Relaxed point defects in Hf2InN (P63/mmc)

Each is one defect in a periodic cell, named by the atoms that it adds and removes. Nearby atoms may have rearranged, and its site needn't be the most stable one. Unless it was free, the lattice is the bulk crystal's, which may come from another functional.

One interstitial H atom (HHf28In14N14), relaxed in r2SCAN with the lattice free:
57
Lattice="6.4559 5.591 0 1.614 -8.3865 0 0 0 -14.8623" pbc="T T T"
N 0 0.001 -14.861
Hf 4.826 -4.67 -13.619
Hf 1.612 -4.638 -13.619
Hf 3.247 -1.87 -13.619
Hf 6.459 -1.861 -13.604
Hf 1.614 0.93 -13.604
Hf 4.842 0.933 -13.595
Hf 6.454 3.73 -13.604
In 1.622 -6.44 -11.19
In 6.381 -3.76 -11.19
In 1.681 -0.979 -11.19
In 3.228 -3.726 -11.139
In 4.859 -0.93 -11.135
In 3.221 1.85 -11.135
In 6.447 1.878 -11.135
H 0 0.001 -9.606
Hf 1.613 -4.664 -8.674
Hf 4.847 -4.656 -8.674
Hf 3.224 -1.859 -8.674
Hf 6.488 -1.882 -8.694
Hf 1.582 0.915 -8.694
Hf 4.842 0.933 -8.674
Hf 6.457 3.765 -8.694
N 3.229 -5.592 -7.424
N 1.612 -2.794 -7.424
N 4.844 -2.793 -7.424
N 3.231 0.004 -7.424
N 6.453 0.002 -7.424
N 4.844 2.793 -7.424
N 0 0.001 -7.268
Hf 1.612 -6.504 -6.159
Hf 3.228 -3.726 -6.164
Hf 6.442 -3.738 -6.159
Hf 1.631 -0.938 -6.159
Hf 4.849 -0.933 -6.166
Hf 3.224 1.86 -6.166
Hf 6.455 1.871 -6.166
In 1.607 -4.652 -3.709
In 4.84 -4.668 -3.709
In 3.238 -1.86 -3.709
In 6.457 -1.869 -3.71
In 1.609 0.935 -3.71
In 4.842 0.933 -3.718
In 6.461 3.732 -3.71
Hf 1.613 -6.522 -1.254
Hf 3.228 -3.726 -1.265
Hf 6.457 -3.728 -1.254
Hf 1.615 -0.93 -1.254
Hf 4.846 -0.928 -1.261
Hf 3.229 1.86 -1.261
Hf 6.452 1.867 -1.261
N 3.22 -5.595 -0.008
N 1.614 -2.785 -0.008
N 4.85 -2.799 -0.008
N 3.23 0 -0.001
N 6.457 0.003 -0.001
N 4.84 2.796 -0.001

One interstitial Al atom (AlHf36In18N18), relaxed in r2SCAN with the lattice free:
73
Lattice="4.8833 8.458 0 4.8833 -8.458 0 0 -0.0001 -14.7506" pbc="T T T"
N 3.244 0.008 -14.728
N 6.526 0.008 -14.728
N 1.63 2.802 -14.728
N 4.885 2.818 -14.72
N 8.139 2.802 -14.728
N 3.271 5.644 -14.728
N 6.498 5.644 -14.728
Hf 4.885 -4.665 -13.555
Hf 3.287 -1.898 -13.555
Hf 6.482 -1.898 -13.555
Hf 4.885 0.937 -13.49
Hf 3.256 3.759 -13.49
Hf 6.514 3.759 -13.49
Hf 1.6 0.922 -13.402
Hf 8.169 0.922 -13.402
Hf 4.885 6.611 -13.402
In 4.885 -6.046 -11.04
In 3.222 -3.78 -11.04
In 6.547 -3.78 -11.04
In 2.091 -1.208 -11.04
In 7.679 -1.208 -11.04
In 4.885 -0.901 -11.04
Al 0.002 -0.001 -11.04
In 3.3 1.903 -11.04
In 6.469 1.903 -11.04
In 4.885 4.648 -11.04
Hf 1.6 0.922 -8.678
Hf 8.169 0.922 -8.678
Hf 4.885 6.611 -8.678
Hf 4.885 0.937 -8.59
Hf 3.256 3.759 -8.59
Hf 6.514 3.759 -8.59
Hf 4.885 -4.665 -8.524
Hf 3.287 -1.898 -8.524
Hf 6.482 -1.898 -8.524
N 3.244 0.008 -7.351
N 6.526 0.008 -7.351
N 1.63 2.803 -7.351
N 4.885 2.818 -7.36
N 8.139 2.803 -7.351
N 3.271 5.644 -7.351
N 6.498 5.644 -7.351
N 4.885 -2.821 -7.271
N 0.002 -0.001 -7.331
Hf 4.885 -6.587 -6.12
Hf 3.245 -3.767 -6.085
Hf 6.525 -3.767 -6.085
Hf 1.623 -0.937 -6.12
Hf 4.885 -0.927 -6.085
Hf 8.147 -0.937 -6.12
Hf 3.254 1.877 -6.116
Hf 6.515 1.877 -6.116
Hf 4.885 4.701 -6.116
In 4.885 -4.704 -3.665
In 3.254 -1.879 -3.665
In 6.516 -1.879 -3.665
In 1.623 0.935 -3.665
In 8.147 0.935 -3.665
In 4.885 0.955 -3.665
In 3.271 3.75 -3.665
In 6.498 3.75 -3.665
In 4.885 6.585 -3.665
Hf 4.885 -6.587 -1.209
Hf 3.245 -3.767 -1.244
Hf 6.525 -3.767 -1.244
Hf 1.623 -0.937 -1.209
Hf 4.885 -0.927 -1.244
Hf 8.147 -0.937 -1.209
Hf 3.254 1.877 -1.213
Hf 6.515 1.877 -1.213
Hf 4.885 4.701 -1.213
N 4.885 -2.82 -0.058
N 0.002 -0.001 0.001

One interstitial S atom (Hf36In18N18S), relaxed in r2SCAN with the lattice free:
73
Lattice="9.7504 0.0004 -0.0026 4.8749 -8.4443 -0.0026 0.0039 -0.0023 -14.9288" pbc="T T T"
Hf 12.991 -7.474 -13.736
Hf 6.356 -7.423 -13.672
Hf 4.843 -4.699 -13.733
Hf 8.117 -4.67 -13.732
Hf 11.355 -4.679 -13.73
Hf 6.463 -1.855 -13.731
Hf 9.728 -1.88 -13.732
Hf 9.87 -7.464 -13.643
Hf 3.274 -2.001 -13.64
N 4.85 -0.924 -12.847
In 4.83 -6.542 -11.188
In 8.094 -6.523 -11.214
In 11.378 -6.524 -11.185
In 3.213 -3.777 -11.182
In 6.483 -3.753 -11.226
In 9.723 -3.737 -11.221
In 1.57 -0.934 -11.212
In 8.116 -0.923 -11.226
In 4.835 -0.915 -10.815
Hf 6.483 -7.496 -8.742
Hf 12.963 -7.497 -8.741
Hf 9.721 -7.439 -8.697
Hf 4.849 -4.663 -8.739
Hf 8.095 -4.673 -8.737
Hf 11.346 -4.674 -8.733
Hf 3.177 -1.884 -8.694
Hf 6.515 -1.885 -8.703
Hf 9.719 -1.859 -8.737
N 8.096 -8.427 -7.481
N 11.346 -8.428 -7.482
N 14.601 -8.425 -7.494
N 6.472 -5.618 -7.492
N 9.721 -5.598 -7.465
N 12.976 -5.615 -7.496
N 4.847 -2.797 -7.48
N 8.11 -2.806 -7.464
N 11.334 -2.805 -7.465
Hf 4.848 -6.552 -6.243
Hf 8.091 -6.553 -6.233
Hf 11.358 -6.551 -6.237
Hf 3.227 -3.747 -6.234
Hf 6.467 -3.744 -6.24
Hf 9.725 -3.738 -6.241
Hf 1.595 -0.916 -6.23
Hf 4.847 -0.922 -6.235
Hf 8.101 -0.914 -6.24
In 6.46 -7.483 -3.792
In 9.729 -7.487 -3.788
In 12.976 -7.488 -3.782
In 4.848 -4.679 -3.779
In 11.349 -4.676 -3.786
In 8.097 -4.646 -3.822
In 3.223 -1.867 -3.785
In 6.496 -1.874 -3.817
In 9.697 -1.874 -3.822
Hf 8.08 -6.384 -1.405
Hf 1.444 -0.991 -1.402
Hf 4.97 -0.993 -1.402
Hf 4.838 -6.546 -1.319
Hf 11.357 -6.53 -1.325
Hf 3.208 -3.756 -1.322
Hf 6.495 -3.737 -1.33
Hf 9.715 -3.733 -1.336
Hf 8.109 -0.942 -1.33
S 8.084 -8.42 -0.099
N 11.381 -8.424 -0.074
N 14.576 -8.432 -0.064
N 6.465 -5.592 -0.062
N 9.729 -5.587 -0.072
N 12.97 -5.612 -0.077
N 4.861 -2.83 -0.072
N 8.12 -2.812 -0.057
N 11.328 -2.818 -0.072

One interstitial O atom (Hf36In18N18O), relaxed in r2SCAN with the lattice free:
73
Lattice="4.8515 8.403 0 4.8515 -8.403 0 0 0 -14.9057" pbc="T T T"
N 3.237 -0.004 -14.903
N 1.619 2.799 -14.903
N 4.868 2.806 -14.896
N 8.072 2.806 -14.896
N 6.47 5.581 -14.896
N 4.851 8.399 -14.903
Hf 4.855 -4.663 -13.656
Hf 3.245 -1.873 -13.656
Hf 6.47 -1.871 -13.663
Hf 1.619 0.93 -13.659
Hf 4.859 0.924 -13.656
Hf 8.081 0.924 -13.656
Hf 3.233 3.74 -13.656
Hf 6.47 3.731 -13.66
Hf 4.844 6.53 -13.656
In 4.852 -6.538 -11.211
In 3.237 -3.737 -11.211
In 6.47 -3.732 -11.21
In 1.619 -0.939 -11.211
In 4.859 -0.94 -11.21
In 8.082 -0.94 -11.21
In 3.237 1.865 -11.211
In 6.47 1.862 -11.211
In 4.851 4.666 -11.211
Hf 4.849 -4.662 -8.761
Hf 3.242 -1.879 -8.761
Hf 1.619 0.93 -8.774
Hf 4.864 0.929 -8.761
Hf 8.077 0.929 -8.761
Hf 3.24 3.741 -8.761
Hf 6.47 3.731 -8.757
Hf 4.847 6.524 -8.761
Hf 6.47 -1.871 -8.743
N 4.852 -2.805 -7.503
N 0.004 -0.002 -7.503
N 3.233 -0.002 -7.503
N 6.47 -0.002 -7.503
N 1.619 2.795 -7.503
N 4.876 2.811 -7.523
N 8.064 2.811 -7.523
N 3.237 5.598 -7.503
N 6.47 5.572 -7.523
Hf 4.827 -6.524 -6.281
Hf 1.619 -0.967 -6.281
Hf 3.262 1.879 -6.281
Hf 3.234 -3.739 -6.245
Hf 6.47 -3.734 -6.249
Hf 4.857 -0.939 -6.249
Hf 8.083 -0.939 -6.249
Hf 6.47 1.866 -6.245
Hf 4.855 4.664 -6.245
O 1.619 0.93 -5.384
In 4.85 -4.676 -3.752
In 3.231 -1.871 -3.752
In 4.85 0.935 -3.752
In 8.09 0.935 -3.752
In 3.238 3.727 -3.752
In 6.47 3.731 -3.75
In 4.858 6.532 -3.752
In 6.47 -1.871 -3.744
In 1.619 0.93 -3.33
Hf 3.238 -3.737 -1.276
Hf 6.47 -3.749 -1.27
Hf 4.844 -0.932 -1.27
Hf 8.097 -0.932 -1.27
Hf 6.47 1.861 -1.276
Hf 4.851 4.666 -1.276
Hf 4.81 -6.514 -1.228
Hf 1.619 -0.987 -1.228
Hf 3.279 1.889 -1.228
N 4.855 -2.803 -0.018
N 6.47 -0.006 -0.018
N 3.234 5.6 -0.018

One interstitial F atom (FHf36In18N18), relaxed in r2SCAN with the lattice free:
73
Lattice="4.8607 8.419 0 4.8607 -8.419 0 0 0 -14.8332" pbc="T T T"
Hf 4.862 -4.655 -13.641
Hf 3.262 -1.883 -13.641
Hf 6.463 -1.883 -13.641
Hf 1.619 0.933 -13.583
Hf 4.862 0.928 -13.591
Hf 8.106 0.933 -13.583
Hf 3.237 3.744 -13.591
Hf 6.488 3.744 -13.591
Hf 4.862 6.55 -13.583
In 4.862 -6.349 -11.205
In 1.795 -1.037 -11.205
In 7.929 -1.037 -11.205
In 3.241 -3.744 -11.136
In 6.484 -3.744 -11.136
In 4.862 -0.935 -11.136
In 3.234 1.865 -11.129
In 6.491 1.865 -11.129
In 4.862 4.686 -11.129
F 0.002 -0.001 -9.716
Hf 4.862 -4.679 -8.655
Hf 3.242 -1.872 -8.655
Hf 6.483 -1.872 -8.655
Hf 4.862 0.945 -8.662
Hf 3.252 3.735 -8.662
Hf 6.473 3.735 -8.662
Hf 1.644 0.947 -8.634
Hf 8.08 0.947 -8.634
Hf 4.862 6.521 -8.634
N 4.862 -2.807 -7.396
N 3.248 0.008 -7.405
N 6.477 0.008 -7.405
N 1.633 2.806 -7.405
N 4.862 2.805 -7.397
N 8.092 2.806 -7.405
N 3.247 5.602 -7.405
N 6.477 5.602 -7.405
N 0.002 -0.001 -7.272
Hf 4.862 -6.528 -6.154
Hf 3.239 -3.745 -6.162
Hf 6.485 -3.745 -6.162
Hf 1.64 -0.947 -6.154
Hf 4.862 -0.933 -6.162
Hf 8.085 -0.947 -6.154
Hf 3.252 1.876 -6.145
Hf 6.473 1.876 -6.145
Hf 4.862 4.665 -6.145
In 4.862 -4.67 -3.708
In 3.249 -1.876 -3.708
In 6.475 -1.876 -3.708
In 1.619 0.933 -3.713
In 4.862 0.945 -3.709
In 8.106 0.933 -3.713
In 3.251 3.736 -3.709
In 6.474 3.736 -3.709
In 4.862 6.551 -3.713
Hf 4.862 -6.557 -1.262
Hf 3.231 -3.749 -1.274
Hf 6.494 -3.749 -1.274
Hf 1.615 -0.933 -1.262
Hf 4.862 -0.924 -1.274
Hf 8.11 -0.933 -1.262
Hf 3.244 1.871 -1.263
Hf 6.48 1.871 -1.263
Hf 4.862 4.673 -1.263
N 4.862 -2.807 -0.071
N 0.002 -0.001 -0.003
N 3.238 0.002 -0.016
N 6.486 0.002 -0.016
N 1.623 2.801 -0.016
N 4.862 2.805 -0.007
N 8.102 2.801 -0.016
N 3.246 5.613 -0.016
N 6.478 5.613 -0.016

One interstitial C atom (CHf36In18N18), relaxed in r2SCAN with the lattice free:
73
Lattice="4.8548 8.4087 0 4.8548 -8.4087 0 0 0.0001 -14.9382" pbc="T T T"
N 4.849 -2.81 -14.894
N 3.244 -0.007 -14.873
N 6.475 0.005 -14.894
N 1.62 2.807 -14.873
N 4.879 2.813 -14.882
N 8.07 2.813 -14.882
N 3.245 5.598 -14.894
N 6.475 5.576 -14.882
N 4.85 8.402 -14.873
Hf 4.842 -4.658 -13.636
Hf 3.245 -1.892 -13.636
Hf 6.475 -1.872 -13.638
Hf 1.62 0.931 -13.594
Hf 4.878 0.935 -13.636
Hf 8.072 0.935 -13.636
Hf 6.475 3.734 -13.612
Hf 3.252 3.75 -13.636
Hf 4.849 6.516 -13.636
In 4.851 -6.54 -11.184
In 3.24 -3.74 -11.182
In 6.475 -3.735 -11.189
In 1.62 -0.944 -11.184
In 4.861 -0.94 -11.189
In 8.088 -0.94 -11.189
In 3.244 1.868 -11.184
In 6.475 1.863 -11.182
In 4.854 4.669 -11.182
Hf 4.862 -4.663 -8.74
Hf 3.251 -1.873 -8.74
Hf 6.475 -1.872 -8.731
Hf 1.62 0.931 -8.741
Hf 4.864 0.921 -8.74
Hf 8.086 0.921 -8.74
Hf 3.233 3.745 -8.74
Hf 6.475 3.734 -8.747
Hf 4.844 6.536 -8.74
N 4.862 -2.803 -7.475
N 8.088 -2.803 -7.475
N 3.242 -0.006 -7.497
N 6.475 -0.009 -7.475
N 1.62 2.804 -7.497
N 4.879 2.813 -7.518
N 8.07 2.813 -7.518
N 6.475 5.576 -7.518
N 4.853 8.403 -7.497
Hf 4.807 -6.515 -6.292
Hf 1.62 -0.995 -6.292
Hf 3.288 1.894 -6.292
Hf 6.475 -3.753 -6.208
Hf 3.233 -3.743 -6.229
Hf 4.846 -0.932 -6.208
Hf 8.103 -0.932 -6.208
Hf 6.475 1.87 -6.229
Hf 4.861 4.665 -6.229
In 1.62 0.931 -4.203
In 4.841 -4.647 -3.735
In 3.255 -1.899 -3.735
In 6.475 -1.872 -3.731
In 4.888 0.93 -3.735
In 8.061 0.93 -3.735
In 6.475 3.734 -3.732
In 3.253 3.762 -3.735
In 4.84 6.509 -3.735
C 1.62 0.931 -2.181
Hf 4.892 -6.564 -1.206
Hf 3.224 -3.749 -1.215
Hf 6.475 -3.71 -1.208
Hf 4.883 -0.953 -1.208
Hf 8.066 -0.953 -1.208
Hf 1.62 -0.896 -1.206
Hf 3.202 1.844 -1.206
Hf 6.475 1.882 -1.215
Hf 4.871 4.66 -1.215

One interstitial B atom (BHf36In18N18), relaxed in r2SCAN with the lattice free:
73
Lattice="4.8524 8.4045 0 4.8524 -8.4045 0 0 0 -14.8495" pbc="T T T"
N 3.236 -5.6 -14.836
N 1.622 -2.806 -14.836
N 4.854 -2.803 -14.824
N 0.002 -0.001 -14.835
N 3.241 -0.002 -14.836
N 6.467 -0.002 -14.836
N 1.62 2.805 -14.836
N 4.854 2.8 -14.823
N 3.233 5.599 -14.836
Hf 4.854 -4.672 -13.58
Hf 3.235 -1.868 -13.58
Hf 6.473 -1.868 -13.58
Hf 1.619 0.932 -13.592
Hf 4.854 0.928 -13.586
Hf 8.089 0.932 -13.592
Hf 3.232 3.737 -13.586
Hf 6.476 3.737 -13.586
Hf 4.854 6.536 -13.592
In 4.854 -6.54 -11.13
In 3.243 -3.733 -11.127
In 6.465 -3.733 -11.127
In 1.617 -0.934 -11.13
In 4.854 -0.942 -11.127
In 8.091 -0.934 -11.13
In 3.242 1.87 -11.147
In 6.466 1.87 -11.147
In 4.854 4.662 -11.147
Hf 4.854 -4.673 -8.666
Hf 3.234 -1.868 -8.666
Hf 6.473 -1.868 -8.666
Hf 1.635 0.942 -8.683
Hf 4.854 0.94 -8.699
Hf 8.073 0.942 -8.683
Hf 3.243 3.731 -8.699
Hf 6.465 3.731 -8.699
Hf 4.854 6.517 -8.683
N 0.002 -0.001 -7.58
N 4.854 -2.803 -7.418
N 3.242 0.004 -7.442
N 6.466 0.004 -7.442
N 1.626 2.803 -7.442
N 4.854 2.8 -7.433
N 8.082 2.803 -7.442
N 3.238 5.595 -7.442
N 6.47 5.595 -7.442
Hf 3.232 -3.739 -6.176
Hf 6.476 -3.739 -6.176
Hf 4.854 -0.93 -6.176
Hf 3.249 1.874 -6.193
Hf 6.459 1.874 -6.193
Hf 4.854 4.654 -6.193
Hf 4.854 -6.566 -6.15
Hf 1.594 -0.921 -6.15
Hf 8.113 -0.921 -6.15
B 0.002 -0.001 -4.687
In 4.854 -4.624 -3.705
In 3.277 -1.892 -3.705
In 6.431 -1.892 -3.705
In 4.854 0.919 -3.724
In 3.225 3.741 -3.724
In 6.483 3.741 -3.724
In 1.769 1.019 -3.641
In 7.939 1.019 -3.641
In 4.854 6.363 -3.641
Hf 4.854 -6.532 -1.228
Hf 3.238 -3.735 -1.248
Hf 6.469 -3.735 -1.248
Hf 1.624 -0.938 -1.228
Hf 4.854 -0.937 -1.248
Hf 8.084 -0.938 -1.228
Hf 3.245 1.871 -1.236
Hf 6.463 1.871 -1.236
Hf 4.854 4.659 -1.236
